Relaxed crystal structures

BiInO3 (Pnma), relaxed in r2SCAN:
{"group": "Pnma", "cell": {"a": 7.932, "b": 3.369, "c": 10.872}, "sites": [["In", "4c", 0.1678, 0.25, 0.038], ["Bi", "4c", 0.496, 0.75, 0.1722], ["O", "4c", 1.013, 0.75, 0.1083], ["O", "4c", 0.3388, 0.75, -0.0042], ["O", "4c", 0.3259, 0.25, 0.2035]]}

BiInO3 (I4/m), relaxed in r2SCAN:
{"group": "I4/m", "cell": {"a": 14.077, "c": 3.49}, "sites": [["In", "8h", 0.3433, 0.0504, 0], ["Bi", "8h", 0.6661, 0.666, 0], ["O", "8h", 0.9121, 0.6094, 0], ["O", "8h", 0.7325, 0.5318, 0], ["O", "8h", 0.255, 0.1825, 0]]}

PbBiCrO4 (P42/m), relaxed in r2SCAN:
{"group": "P4_2/m", "cell": {"a": 8.504, "c": 6.08}, "sites": [["Cr", "4i", 0, 0.5, 0.2492], ["Bi", "4j", 0.1522, 0.1718, 0], ["Pb", "4j", 0.3473, 0.6422, 0], ["O", "4j", 0.0871, 0.6258, 0], ["O", "4j", 0.3972, 0.1206, 0], ["O", "8k", 0.6622, 0.1701, 0.2527]]}

BiScO4 (P4/m), relaxed in r2SCAN:
{"group": "P4/m", "cell": {"a": 10.89, "c": 3.279}, "sites": [["Sc", "4j", 0.3523, 0.1593, 0], ["Bi", "4k", 0.8489, 0.6718, 0.5], ["O", "4j", 0.1521, 0.2041, 0], ["O", "4j", 0.5436, 0.167, 0], ["O", "4k", 0.664, 0.721, 0.5], ["O", "4k", 0.0365, 0.6559, 0.5]]}

BiScO4 (P4/m), relaxed in HSE06:
{"group": "P4/m", "cell": {"a": 10.86, "c": 3.262}, "sites": [["Sc", "4j", 0.3519, 0.1594, 0], ["Bi", "4k", 0.8492, 0.6716, 0.5], ["O", "4j", 0.1515, 0.2056, 0], ["O", "4j", 0.5444, 0.1667, 0], ["O", "4k", 0.6658, 0.7208, 0.5], ["O", "4k", 0.0357, 0.656, 0.5]]}

KBiO3 (Pnma), relaxed in BEEF-vdW:
{"group": "Pnma", "cell": {"a": 7.701, "b": 3.428, "c": 13.248}, "sites": [["Bi", "4c", 0.1847, 0.25, 0.0449], ["K", "4c", 0.568, 0.75, 0.1963], ["O", "4c", 0.9902, 0.75, 0.0848], ["O", "4c", 0.3207, 0.75, -0.0182], ["O", "4c", 0.2782, 0.25, 0.1856]]}

BiScTiO6 (I4), relaxed in r2SCAN:
{"group": "I4", "cell": {"a": 10.709, "c": 9.49}, "sites": [["Ti", "8c", 0.3501, 0.1757, 0], ["Sc", "8c", 0.3498, 0.1644, 0.3293], ["Bi", "8c", 0.3513, 0.1588, 0.6645], ["O", "8c", 0.1653, 0.2129, -0.0002], ["O", "8c", 0.1543, 0.2167, 0.336], ["O", "8c", 0.1557, 0.213, 0.6579], ["O", "8c", 0.5307, 0.1717, -0.0022], ["O", "8c", 0.5422, 0.1621, 0.3413], ["O", "8c", 0.5452, 0.1558, 0.6509]]}

BiScO4 (I41/a), relaxed in r2SCAN:
{"group": "I4_1/a", "origin": 1, "cell": {"a": 15.427, "c": 6.574}, "sites": [["Sc", "16f", 0.2557, 0.9073, 0.2613], ["Bi", "16f", 0.2552, 0.9083, 0.7452], ["O", "16f", 0.1883, 0.0267, 0.2459], ["O", "16f", 0.1838, 0.0295, 0.7552], ["O", "16f", 0.3508, 0.8129, 0.2569], ["O", "16f", 0.3495, 0.8091, 0.7488]]}

Bi2MgO6 (I4/m), relaxed in r2SCAN:
{"group": "I4/m", "cell": {"a": 10.835, "c": 9.735}, "sites": [["Mg", "8h", 0.3505, 0.1646, 0], ["Bi", "16i", 0.3492, 0.1663, 0.3333], ["O", "8h", 0.154, 0.209, 0], ["O", "16i", 0.1564, 0.2094, 0.3333], ["O", "8h", 0.5396, 0.1609, 0], ["O", "16i", 0.542, 0.1602, 0.3335]]}

Bi2CuO6 (I4/m), relaxed in r2SCAN:
{"group": "I4/m", "cell": {"a": 11.075, "c": 9.464}, "sites": [["Cu", "8h", 0.3469, 0.161, 0], ["Bi", "16i", 0.3554, 0.1707, 0.3332], ["O", "8h", 0.133, 0.205, 0], ["O", "16i", 0.1616, 0.2169, 0.3461], ["O", "8h", 0.5447, 0.1606, 0], ["O", "16i", 0.5467, 0.159, 0.3363]]}

KBiO2 (C2/c), relaxed in BEEF-vdW:
{"group": "C2/c", "cell": {"a": 7.984, "b": 8.293, "c": 6.129, "beta": 124.99}, "sites": [["Bi", "4e", 0, 0.0973, 0.25], ["K", "4e", 0, 0.6313, 0.25], ["O", "8f", 0.1907, 0.9328, 0.2234]]}

CaBi2O6 (I4/m), relaxed in r2SCAN:
{"group": "I4/m", "cell": {"a": 11.199, "c": 10.124}, "sites": [["Ca", "8h", 0.3484, 0.1455, 0], ["Bi", "16i", 0.3487, 0.1704, 0.3343], ["O", "8h", 0.1418, 0.2119, 0], ["O", "16i", 0.1631, 0.2111, 0.3298], ["O", "8h", 0.5519, 0.1462, 0], ["O", "16i", 0.5342, 0.1681, 0.3107]]}
